Relaxed structures from a DFT study of these cases:
- an O vacancy with added H near the interface of amorphous HfO2 on amorphous InGaZn4O7
- an O vacancy near the interface of amorphous HfO2 on amorphous InGaZn4O7

They can include metastable forms and reference structures, such as a clean host or a free molecule. Learned potentials proposed many of the starting structures, and made any amorphous part.

A periodic cell (Ga11HHf40In11O156Zn44, charge +3), relaxed in r2SCAN:
263
Lattice="11 0 0 0 11 0 0 0 26.5684" pbc="T T T"
O 4.38 8.608 0.151
O 10.92 7.122 0.562
O 2.928 6.495 0.675
In 1.542 2.506 0.815
O 6.77 8.979 0.947
O 9.735 9.512 0.889
Zn 7.312 7.116 1.118
Zn 0.211 10.774 1.055
O 6.175 5.54 1.321
Zn 5.931 1.805 1.412
O 1.338 4.454 1.476
Zn 2.866 8.369 1.481
O 5.198 10.989 1.532
In 8.003 10.524 1.57
O 1.85 9.943 1.681
O 10.908 1.581 2.002
Zn 4.424 6.02 1.95
Zn 3.363 0.065 2.129
Zn 10.167 7.947 2.174
O 7.825 1.44 2.309
O 2.672 1.862 2.459
Zn 5.548 9.183 2.546
O 8.942 4.119 2.649
Ga 9.338 2.352 2.733
O 5.483 3.204 2.651
Zn 6.974 4.375 2.677
O 8.435 7.234 2.791
O 4.306 7.782 2.898
Zn 1.515 5.146 3.224
O 3.493 5.4 3.619
O 0.147 6.485 3.62
O 7.099 9.967 3.631
Zn 1.012 1.822 3.684
In 3.778 3.194 3.732
O 10.252 9.157 3.956
O 4.091 10.556 3.99
In 9.117 5.675 4.095
Zn 5.869 0.278 4.393
Zn 8.201 8.582 4.372
O 9.958 1.851 4.494
O 1.767 3.484 4.462
O 2.241 8.314 4.542
O 7.164 4.881 4.626
Ga 3.698 7.029 4.59
Ga 0.451 7.932 4.719
Zn 10.094 10.927 4.717
Ga 2.738 10.037 5.039
O 1.299 0.308 5.069
O 5.097 2.031 5.058
Zn 6.404 3.369 5.426
O 8.336 7.19 5.706
O 10.128 4.922 5.838
O 5.099 7.393 5.779
Zn 1.125 4.632 5.941
Zn 9.606 3.037 6.069
Zn 6.602 6.137 6.089
O 2.481 6.029 6.279
O 9.051 10.475 6.313
O 0.212 7.857 6.536
O 6.094 10.836 6.504
Ga 1.251 1.345 6.625
Zn 5.253 9.089 6.602
Zn 4.742 1.346 6.804
O 7.825 2.417 6.787
O 3.301 9.563 6.762
O 5.442 4.508 6.878
Ga 7.765 0.535 7.037
O 0.453 2.936 6.956
In 9.59 6.485 7.288
Zn 10.436 9.488 7.297
O 2.918 1.232 7.416
Zn 3.789 5.236 7.507
Zn 2.163 7.603 7.451
O 0.433 0.123 7.784
O 7.72 5.515 7.986
In 6.697 3.634 8.377
Ga 2.689 10.516 8.354
O 5.307 2.065 8.54
Zn 0.642 3.787 8.769
O 10.737 5.497 8.764
O 9.756 8.263 8.756
O 1.802 8.941 8.815
O 7.752 0.294 8.916
O 2.625 4.093 8.885
O 3.661 6.856 8.889
O 6.425 8.298 8.951
Zn 3.359 2.311 9.24
O 4.273 10.337 9.354
Zn 5.792 0.478 9.516
Ga 0.279 0.816 9.515
In 8.186 9.312 9.539
In 6.753 6.38 9.613
Zn 4.525 8.42 9.698
O 10.631 2.459 9.819
O 2.082 0.677 9.893
O 5.364 4.919 10.118
In 0.427 8.91 10.288
O 7.371 3.2 10.43
In 3.271 5.459 10.434
O 10.198 10.592 10.391
Ga 10.274 5.946 10.456
Zn 8.161 1.45 10.592
O 8.423 6.255 10.908
O 4.071 2.031 11.102
O 0.496 7.095 11.203
O 6.59 0.249 11.349
Zn 5.559 3.326 11.373
H 6.954 10.325 11.385
In 3.514 10.835 11.477
O 4.769 9.072 11.575
O 8.2 9.155 11.588
Zn 8.401 4.359 11.653
O 10.382 4.53 11.664
Zn 10.732 2.606 11.784
O 1.737 9.671 11.935
O 2.195 4.476 11.995
O 3.671 6.654 12.209
Zn 9.409 10.559 12.246
O 9.081 1.534 12.327
Zn 2.619 2.574 12.257
Zn 2.091 7.842 12.395
Zn 8.265 7.516 12.599
O 0.986 1.669 12.906
Ga 4.916 7.851 12.898
Zn 0.554 5.369 13.057
O 5.138 3.95 13.179
O 6.489 7.014 13.345
Zn 6.168 10.928 13.34
O 4.241 0.354 13.444
O 8.197 4.116 13.538
Zn 3.452 5.006 13.485
Zn 1.046 10.719 13.688
O 10.186 9.871 13.849
Zn 6.467 5.071 13.936
O 9.49 6.701 13.862
O 1.365 6.966 13.904
O 6.633 1.739 13.987
Ga 8.369 2.312 13.962
O 2.949 2.846 14.243
O 7.154 9.612 14.314
Zn 10.784 8.053 14.42
O 10.895 4.181 14.56
Hf 4.841 2.283 14.743
O 4.468 8.25 14.679
O 2.056 9.517 14.898
Hf 1.083 2.57 14.951
Zn 3.887 10.222 15.08
O 9.467 1.533 15.224
Hf 9.263 5.229 15.288
O 3.147 5.583 15.265
Hf 8.793 10.314 15.412
O 7.257 5.872 15.539
Hf 6.58 7.865 15.533
O 1.061 0.738 15.553
Hf 2.523 7.507 15.671
O 4.689 0.777 16.119
O 5.071 3.769 16.061
O 8.466 8.341 16.133
O 8.17 3.717 16.173
O 0.632 7.78 16.263
O 7.551 0.496 16.503
O 1.793 3.277 16.723
O 10.279 9.909 16.657
O 5.861 9.213 16.934
Hf 1.316 10.264 16.946
O 5.55 6.705 16.994
Hf 3.323 4.642 17.055
O 9.703 5.982 17.08
O 3.034 9.049 17.109
Hf 8.704 2.088 17.282
Hf 6.601 4.792 17.36
O 2.976 6.561 17.624
Hf 10.099 7.944 17.557
Hf 5.864 0.165 17.686
O 1.913 0.743 18.113
O 10.19 3.511 18.105
Hf 4.547 8.048 18.115
O 10.175 1.009 18.279
O 7.228 2.986 18.348
Hf 0.87 2.348 18.521
O 4.815 4.459 18.471
O 0.433 9.261 18.701
O 7.651 5.886 18.756
O 8.735 8.71 18.935
O 7.527 0.439 18.962
O 4.811 9.966 18.998
O 2.242 4.009 19.123
O 5.105 1.59 19.206
Hf 9.503 5.123 19.201
O 0.128 6.621 19.2
Hf 9.326 10.648 19.604
O 5.556 7.456 19.819
Hf 4.162 3.356 20.064
Hf 7.171 2.07 20.342
Hf 1.599 5.622 20.3
Hf 7.607 7.71 20.291
O 8.588 3.677 20.441
O 0.563 2.09 20.514
Hf 1.134 8.909 20.504
Hf 4.354 0.08 20.563
O 2.648 7.485 20.588
O 2.4 10.43 20.618
O 8.943 1.168 20.871
O 10.829 4.687 20.856
O 8.895 6.43 20.981
O 3.289 1.802 21.095
O 5.846 3.5 21.107
O 10.832 10.413 21.063
O 3.421 4.923 21.279
O 8.29 9.557 21.286
O 6.138 0.583 21.449
Hf 9.94 2.783 21.634
Hf 4.635 7.409 21.679
Hf 1.561 0.878 21.861
O 4.682 9.485 21.857
O 10.943 7.943 22.033
O 6.659 8.003 22.159
O 1.32 5.865 22.413
O 5.678 5.912 22.637
Hf 10.058 5.957 22.585
O 7.787 2.559 22.689
Hf 6.562 10.051 22.694
O 1.589 3.098 22.891
Hf 9.872 9.87 22.859
O 10.807 1.144 23.009
Hf 6.468 4.098 23.002
O 1.529 9.673 22.953
Hf 2.817 4.532 23.215
O 10.206 3.966 23.295
O 3.524 7.365 23.373
O 8.177 5.483 23.487
Hf 1.491 7.671 23.496
O 4.561 3.468 23.64
O 8.255 10.869 23.579
O 2.534 0.89 23.693
O 8.853 8.197 23.734
Hf 7.045 7.109 24.106
O 5.69 0.615 24.257
O 10.909 6.718 24.522
O 6.043 8.924 24.505
Hf 0.396 2.495 24.552
Hf 7.704 1.499 24.654
O 10.739 9.689 24.75
Hf 4.061 1.848 24.87
O 2.402 5.701 24.861
Hf 1.826 10.435 24.924
O 7.112 3.564 25.003
Zn 9.042 4.155 24.994
O 9.471 2.091 25.193
O 5.554 6.12 25.258
O 2.108 8.444 25.297
O 2.327 2.952 25.464
Hf 3.868 7.172 25.475
Hf 9.818 8.113 25.66
O 3.614 0.026 25.831
O 10.903 4.13 25.805
O 8.139 7.046 25.913
O 0.836 0.88 26.027
Hf 5.53 10.182 26.091
O 7.247 0.402 26.328
Zn 5.85 4.404 26.283
O 5.011 2.63 26.439
Hf 1.058 5.646 26.438

A periodic cell (Ga11HHf40In11O156Zn44, charge +1), relaxed in r2SCAN:
263
Lattice="11 0 0 0 11 0 0 0 26.5684" pbc="T T T"
O 4.403 8.623 0.109
O 2.962 6.481 0.645
O 10.943 7.131 0.552
In 1.469 2.552 0.846
O 6.766 8.998 0.937
O 9.72 9.513 0.892
Zn 7.32 7.14 1.121
Zn 0.147 10.816 1.056
O 6.173 5.574 1.311
Zn 2.885 8.391 1.436
O 1.888 10 1.38
O 5.181 0.015 1.502
Zn 5.885 1.837 1.456
O 1.283 4.511 1.483
In 7.988 10.543 1.588
O 10.84 1.61 2.01
Zn 4.418 6.017 1.973
Zn 3.331 0.102 2.112
Zn 10.153 7.933 2.187
O 7.78 1.483 2.282
O 2.615 1.888 2.474
Zn 5.53 9.203 2.534
O 5.351 3.304 2.565
O 8.868 4.16 2.694
Zn 6.892 4.403 2.726
Ga 9.277 2.398 2.763
O 8.403 7.283 2.795
O 4.256 7.824 2.857
Zn 1.453 5.208 3.235
O 3.432 5.461 3.624
O 0.082 6.534 3.643
O 7.056 10.008 3.6
Zn 0.959 1.873 3.698
In 3.713 3.249 3.758
O 10.231 9.202 3.94
O 4.011 10.594 3.964
In 9.015 5.737 4.143
Zn 5.791 0.276 4.425
Zn 8.171 8.672 4.418
O 9.923 1.901 4.501
O 1.693 3.55 4.457
O 2.179 8.373 4.512
O 7.055 4.934 4.649
Ga 3.642 7.101 4.585
Zn 10.084 10.97 4.725
Ga 0.397 7.973 4.763
O 1.268 0.34 5.046
O 5.027 2.106 5.032
Ga 2.722 10.061 5.096
Zn 6.353 3.414 5.521
O 8.256 7.237 5.694
O 5.03 7.46 5.742
Zn 1.018 4.715 5.939
O 10.021 4.983 5.876
Zn 9.528 3.09 6.088
Zn 6.493 6.203 6.149
O 8.928 10.495 6.212
O 2.35 6.104 6.298
O 6.021 10.934 6.43
Ga 1.203 1.394 6.592
O 0.105 7.923 6.568
Zn 4.681 1.396 6.789
O 7.76 2.483 6.784
Zn 5.284 9.071 6.821
O 3.243 9.553 6.815
O 0.406 2.99 6.925
O 5.304 4.546 6.886
Ga 7.689 0.585 6.999
Zn 10.272 9.564 7.319
O 2.855 1.22 7.39
In 9.426 6.568 7.352
Zn 3.676 5.333 7.507
Zn 1.982 7.66 7.562
O 0.261 0.24 7.696
O 7.531 5.666 8.052
Ga 2.631 10.519 8.379
O 5.242 2.093 8.535
In 6.527 3.786 8.474
O 6.216 8.628 8.502
Zn 0.568 3.823 8.719
O 10.64 5.511 8.736
O 9.52 8.385 8.719
O 7.742 0.369 8.87
O 2.52 4.097 8.925
O 3.454 6.896 8.91
O 1.538 9.084 8.87
Zn 3.337 2.351 9.241
Ga 0.27 0.862 9.431
O 4.177 10.387 9.432
Zn 5.79 0.548 9.533
Zn 4.545 8.412 9.61
In 7.868 9.334 9.666
O 10.479 2.478 9.779
In 6.643 6.574 9.803
O 2.035 0.822 9.87
O 5.277 4.817 10.088
Zn 8.589 1.62 10.189
In 0.034 8.892 10.317
O 7.364 3.126 10.431
O 10.138 10.802 10.365
In 3.236 5.45 10.45
Ga 10.304 5.864 10.478
O 8.493 6.097 10.939
O 4.078 2.011 11.118
O 0.597 7.037 11.067
O 6.564 10.672 11.187
H 5.881 9.919 11.284
Zn 5.56 3.314 11.391
O 8.916 8.854 11.475
In 3.386 10.856 11.454
Zn 8.41 4.269 11.644
O 4.678 9.052 11.567
O 10.444 4.458 11.705
Zn 10.765 2.555 11.784
O 1.634 9.705 11.934
O 2.217 4.488 12.092
Zn 2.087 7.849 12.192
Zn 9.363 10.597 12.215
O 9.04 1.54 12.255
Zn 2.654 2.598 12.262
O 3.668 6.626 12.257
Zn 8.323 7.362 12.53
Ga 4.971 7.79 12.836
O 1.021 1.676 12.925
Zn 0.572 5.374 13.07
O 5.169 3.96 13.223
Zn 6.263 10.92 13.183
O 4.314 0.362 13.373
O 6.544 7.009 13.383
O 8.239 4.103 13.569
Zn 3.482 5.01 13.58
Zn 1.026 10.729 13.652
O 1.355 7.075 13.805
O 6.654 1.699 13.91
Ga 8.386 2.282 13.888
O 9.536 6.638 13.893
O 10.178 9.923 13.859
Zn 6.523 5.059 13.968
O 3.005 2.83 14.257
O 7.136 9.595 14.292
Zn 10.724 8.085 14.352
O 10.955 4.19 14.618
O 4.483 8.252 14.618
Hf 4.891 2.259 14.736
O 2.144 9.634 14.9
Hf 1.142 2.579 14.96
Zn 4.012 10.245 14.967
O 9.414 1.51 15.204
Hf 9.301 5.201 15.322
O 3.087 5.648 15.394
Hf 8.765 10.309 15.383
Hf 2.513 7.605 15.47
Hf 6.559 7.841 15.543
O 1.005 0.764 15.576
O 7.277 5.873 15.604
O 4.736 0.737 16.11
O 5.103 3.744 16.056
O 8.456 8.33 16.119
O 8.194 3.717 16.218
O 0.644 7.843 16.197
O 7.547 0.469 16.522
O 10.264 9.922 16.624
O 1.876 3.244 16.732
Hf 1.309 10.236 16.898
O 5.38 6.608 16.968
O 5.836 9.132 16.955
O 9.793 5.986 17.098
Hf 3.376 4.609 17.154
O 2.94 8.798 17.152
Hf 8.74 2.052 17.261
Hf 6.634 4.723 17.389
Hf 10.107 7.97 17.521
Hf 5.877 0.096 17.705
O 1.964 0.672 18.076
O 10.266 3.489 18.066
O 2.95 6.265 18.24
Hf 4.487 7.935 18.188
O 10.2 0.992 18.271
O 7.271 2.907 18.359
Hf 0.928 2.285 18.5
O 4.905 4.307 18.5
O 7.698 5.832 18.73
O 0.366 9.335 18.672
O 8.739 8.684 18.907
O 7.544 0.357 18.988
O 4.776 9.886 18.983
O 2.337 3.831 19.131
O 5.106 1.507 19.202
Hf 9.588 5.109 19.179
O 0.211 6.759 19.226
Hf 9.376 10.61 19.592
O 5.641 7.421 19.824
Hf 4.204 3.251 20.092
Hf 1.817 5.678 20.068
Hf 7.67 7.697 20.306
Hf 7.238 2.029 20.361
O 8.675 3.664 20.405
Hf 1.115 8.832 20.428
O 0.673 2.01 20.497
O 2.754 7.567 20.576
O 2.42 10.348 20.589
Hf 4.382 10.998 20.568
O 10.98 4.666 20.725
O 9.022 1.154 20.842
O 8.991 6.409 20.934
O 5.902 3.453 21.103
O 10.898 10.383 21.064
O 3.362 1.697 21.194
O 3.529 4.973 21.177
O 8.371 9.531 21.277
O 6.189 0.531 21.421
Hf 10.066 2.768 21.564
Hf 4.697 7.402 21.673
Hf 1.607 0.758 21.877
O 4.721 9.465 21.892
O 10.97 7.999 22.049
O 6.718 8.004 22.157
O 1.4 5.95 22.303
Hf 10.205 5.92 22.491
O 5.736 5.901 22.614
O 7.82 2.545 22.651
Hf 6.609 10.055 22.726
O 10.846 1.175 22.945
O 1.705 3.22 22.921
Hf 9.91 9.889 22.866
Hf 6.534 4.094 22.987
O 1.623 9.732 23.018
Hf 2.918 4.658 23.133
O 10.294 3.969 23.202
O 8.269 5.509 23.446
O 3.57 7.321 23.355
Hf 1.538 7.712 23.478
O 8.3 10.912 23.543
O 4.61 3.498 23.621
O 2.374 0.993 23.809
O 8.85 8.285 23.776
Hf 7.114 7.101 24.106
O 5.734 0.61 24.221
Hf 0.531 2.475 24.507
O 10.943 6.737 24.474
O 6.075 8.913 24.499
Hf 7.753 1.521 24.652
O 2.437 5.699 24.831
O 10.777 9.707 24.762
Hf 4.073 1.901 24.862
Zn 9.14 4.156 24.908
O 7.188 3.595 24.972
Hf 1.852 10.438 25.048
O 9.544 2.114 25.101
O 5.603 6.117 25.233
O 2.136 8.41 25.297
Hf 3.914 7.162 25.466
O 2.402 2.945 25.573
O 10.987 4.124 25.742
Hf 9.846 8.126 25.658
O 3.679 0.048 25.775
O 8.175 7.045 25.919
O 0.819 0.913 26.054
Hf 5.573 10.199 26.069
O 7.317 0.376 26.291
Zn 5.923 4.418 26.281
O 5.128 2.618 26.375
Hf 1.093 5.667 26.41

A periodic cell (Ga11HHf40In11O156Zn44, charge +2, net moment 1 μB), relaxed in r2SCAN:
263
Lattice="11 0 0 0 11 0 0 0 26.5684" pbc="T T T"
O 4.408 8.62 0.139
O 10.959 7.12 0.538
O 2.973 6.483 0.663
In 1.507 2.517 0.858
O 6.791 8.991 0.93
O 9.747 9.503 0.874
Zn 7.33 7.125 1.101
Zn 0.2 10.782 1.058
O 6.184 5.557 1.31
O 5.191 0.002 1.515
Zn 5.904 1.823 1.455
O 1.315 4.481 1.5
Zn 2.896 8.375 1.46
O 1.884 9.962 1.56
In 8.017 10.539 1.559
O 10.88 1.585 2.013
Zn 4.434 6.005 1.978
Zn 3.357 0.077 2.163
Zn 10.19 7.929 2.167
O 7.813 1.47 2.266
O 2.649 1.87 2.497
Zn 5.56 9.196 2.516
O 5.404 3.266 2.616
Ga 9.313 2.379 2.738
O 8.908 4.142 2.662
Zn 6.936 4.385 2.693
O 8.44 7.254 2.768
O 4.309 7.805 2.885
Zn 1.499 5.184 3.25
O 0.123 6.519 3.641
O 7.092 9.995 3.603
Zn 0.987 1.845 3.706
O 3.471 5.443 3.653
In 3.748 3.215 3.78
O 10.247 9.184 3.947
O 4.049 10.564 4.01
In 9.07 5.706 4.108
Zn 8.192 8.616 4.345
Zn 5.83 0.218 4.461
O 9.941 1.887 4.489
O 1.731 3.515 4.486
O 7.106 4.905 4.628
Ga 3.696 7.096 4.588
O 2.218 8.342 4.554
Zn 10.088 10.955 4.707
Ga 0.426 7.962 4.758
O 1.288 0.316 5.069
O 5.072 2.036 5.057
Ga 2.743 10.039 5.118
Zn 6.365 3.389 5.461
O 8.291 7.224 5.666
O 5.052 7.431 5.812
O 10.056 4.957 5.858
Zn 1.043 4.673 5.951
Zn 9.541 3.067 6.066
Zn 6.536 6.166 6.088
O 2.349 6.065 6.342
O 9.009 10.569 6.278
O 6.051 10.839 6.514
Ga 1.23 1.375 6.605
O 0.135 7.925 6.572
Zn 4.705 1.337 6.809
O 7.764 2.477 6.785
O 5.331 4.515 6.864
Zn 5.283 9.021 6.9
O 3.255 9.535 6.851
Ga 7.704 0.587 7.027
O 0.389 2.941 6.955
In 9.482 6.562 7.3
Zn 10.299 9.554 7.326
O 2.881 1.23 7.413
Zn 3.701 5.283 7.493
Zn 2.017 7.635 7.558
O 0.435 0.137 7.767
O 7.589 5.61 7.956
In 6.578 3.72 8.406
Ga 2.591 10.518 8.388
O 5.251 2.087 8.539
Zn 0.565 3.828 8.728
O 10.621 5.509 8.742
O 9.53 8.379 8.733
O 6.267 8.446 8.774
O 7.736 0.413 8.899
O 2.526 4.09 8.925
O 3.523 6.859 8.911
O 1.653 8.991 8.959
Zn 3.335 2.339 9.231
O 4.185 10.396 9.421
Ga 0.28 0.861 9.472
Zn 5.772 0.595 9.61
In 6.668 6.499 9.612
Zn 4.39 8.437 9.643
In 7.962 9.439 9.704
O 10.484 2.471 9.79
O 2.043 0.809 9.917
O 5.315 4.903 10.083
Zn 8.59 1.67 10.219
In 0.081 8.889 10.327
O 7.348 3.163 10.408
O 10.127 10.769 10.354
In 3.222 5.434 10.456
Ga 10.221 5.904 10.459
O 8.372 6.167 10.894
O 4.095 2.036 11.106
O 0.52 7.03 11.119
O 6.564 10.664 11.195
H 5.892 9.899 11.282
Zn 5.557 3.353 11.381
O 8.874 8.868 11.508
In 3.383 10.845 11.463
O 4.705 9.011 11.55
Zn 8.337 4.323 11.653
O 10.348 4.499 11.68
Zn 10.745 2.609 11.808
O 1.63 9.693 11.943
O 2.165 4.479 12.074
O 9.029 1.548 12.248
Zn 2.643 2.589 12.248
O 3.635 6.624 12.248
Zn 2.051 7.836 12.228
Zn 9.376 10.61 12.237
Zn 8.29 7.397 12.576
O 1.001 1.68 12.906
Ga 4.921 7.784 12.871
Zn 0.508 5.399 13.054
O 5.132 3.975 13.204
Zn 6.253 10.913 13.2
O 4.299 0.329 13.358
O 6.509 7 13.359
O 8.193 4.108 13.562
Zn 3.427 4.999 13.577
Zn 1.018 10.729 13.67
O 1.341 7.06 13.833
O 6.627 1.707 13.888
Ga 8.363 2.288 13.892
O 9.528 6.629 13.875
O 10.173 9.914 13.867
Zn 6.475 5.056 13.991
O 2.985 2.822 14.243
O 7.132 9.582 14.285
Zn 10.711 8.077 14.374
O 10.919 4.177 14.584
O 4.462 8.251 14.635
Hf 4.873 2.268 14.733
O 2.127 9.614 14.907
Hf 1.119 2.577 14.952
Zn 3.981 10.247 14.984
O 9.405 1.509 15.192
Hf 9.277 5.194 15.319
O 3.074 5.64 15.387
Hf 8.756 10.306 15.39
Hf 2.494 7.593 15.511
O 0.998 0.755 15.558
O 7.26 5.878 15.596
Hf 6.545 7.848 15.553
O 5.094 3.751 16.04
O 4.719 0.743 16.098
O 8.446 8.325 16.114
O 8.173 3.708 16.203
O 0.626 7.84 16.212
O 7.527 0.477 16.501
O 10.247 9.921 16.636
O 1.85 3.248 16.718
Hf 1.293 10.241 16.909
O 5.371 6.623 16.969
O 5.825 9.143 16.952
O 9.77 5.981 17.083
Hf 3.356 4.611 17.15
O 2.93 8.822 17.164
Hf 8.722 2.051 17.267
Hf 6.623 4.733 17.391
Hf 10.092 7.96 17.535
Hf 5.867 0.109 17.701
O 1.949 0.688 18.066
O 10.246 3.492 18.06
O 2.926 6.283 18.203
Hf 4.478 7.947 18.196
O 10.196 0.997 18.264
O 7.264 2.929 18.36
Hf 0.911 2.299 18.497
O 4.891 4.318 18.487
O 7.688 5.844 18.724
O 0.357 9.329 18.685
O 8.719 8.696 18.901
O 7.55 0.387 18.963
O 4.784 9.897 18.987
O 2.325 3.849 19.118
O 5.106 1.518 19.196
Hf 9.574 5.11 19.178
O 0.18 6.734 19.197
Hf 9.372 10.615 19.587
O 5.631 7.423 19.823
Hf 4.197 3.269 20.09
Hf 1.798 5.688 20.062
Hf 7.66 7.705 20.306
Hf 7.232 2.038 20.359
O 8.664 3.67 20.411
Hf 1.126 8.864 20.444
O 0.661 2.031 20.496
Hf 4.382 0.015 20.566
O 2.751 7.576 20.551
O 2.418 10.381 20.563
O 10.968 4.675 20.731
O 9.013 1.157 20.84
O 8.98 6.417 20.932
O 5.894 3.461 21.102
O 10.892 10.404 21.062
O 3.357 1.72 21.179
O 3.52 4.985 21.166
O 8.366 9.537 21.27
O 6.188 0.537 21.419
Hf 10.049 2.773 21.573
Hf 4.689 7.411 21.673
Hf 1.604 0.782 21.861
O 4.706 9.476 21.892
O 10.961 8.009 22.041
O 6.705 8.016 22.157
O 1.395 5.964 22.296
Hf 10.199 5.921 22.484
O 5.729 5.908 22.614
O 7.82 2.549 22.652
Hf 6.59 10.063 22.733
O 1.708 3.246 22.942
Hf 9.89 9.892 22.85
O 10.854 1.185 22.953
Hf 6.533 4.1 22.984
O 1.651 9.728 22.971
Hf 2.925 4.684 23.133
O 10.288 3.973 23.21
O 3.554 7.297 23.348
O 8.259 5.51 23.439
Hf 1.524 7.718 23.476
O 8.289 10.915 23.543
O 4.609 3.509 23.63
O 2.406 1.004 23.777
O 8.834 8.293 23.775
Hf 7.106 7.103 24.1
O 5.724 0.611 24.222
Hf 0.528 2.49 24.514
O 10.937 6.735 24.46
O 6.046 8.908 24.504
Hf 7.755 1.527 24.651
O 10.801 9.679 24.721
O 2.437 5.7 24.85
Hf 4.078 1.906 24.864
Zn 9.133 4.167 24.913
O 7.184 3.595 24.97
Hf 1.861 10.448 24.983
O 9.544 2.112 25.108
O 5.598 6.122 25.238
O 2.16 8.435 25.283
Hf 3.91 7.173 25.47
O 2.396 2.936 25.584
Hf 9.852 8.115 25.642
O 3.667 0.045 25.78
O 10.978 4.126 25.751
O 8.185 7.027 25.907
O 0.836 0.883 26.047
Hf 5.562 10.198 26.073
O 7.304 0.378 26.287
Zn 5.915 4.417 26.268
O 5.122 2.618 26.393
Hf 1.105 5.64 26.431
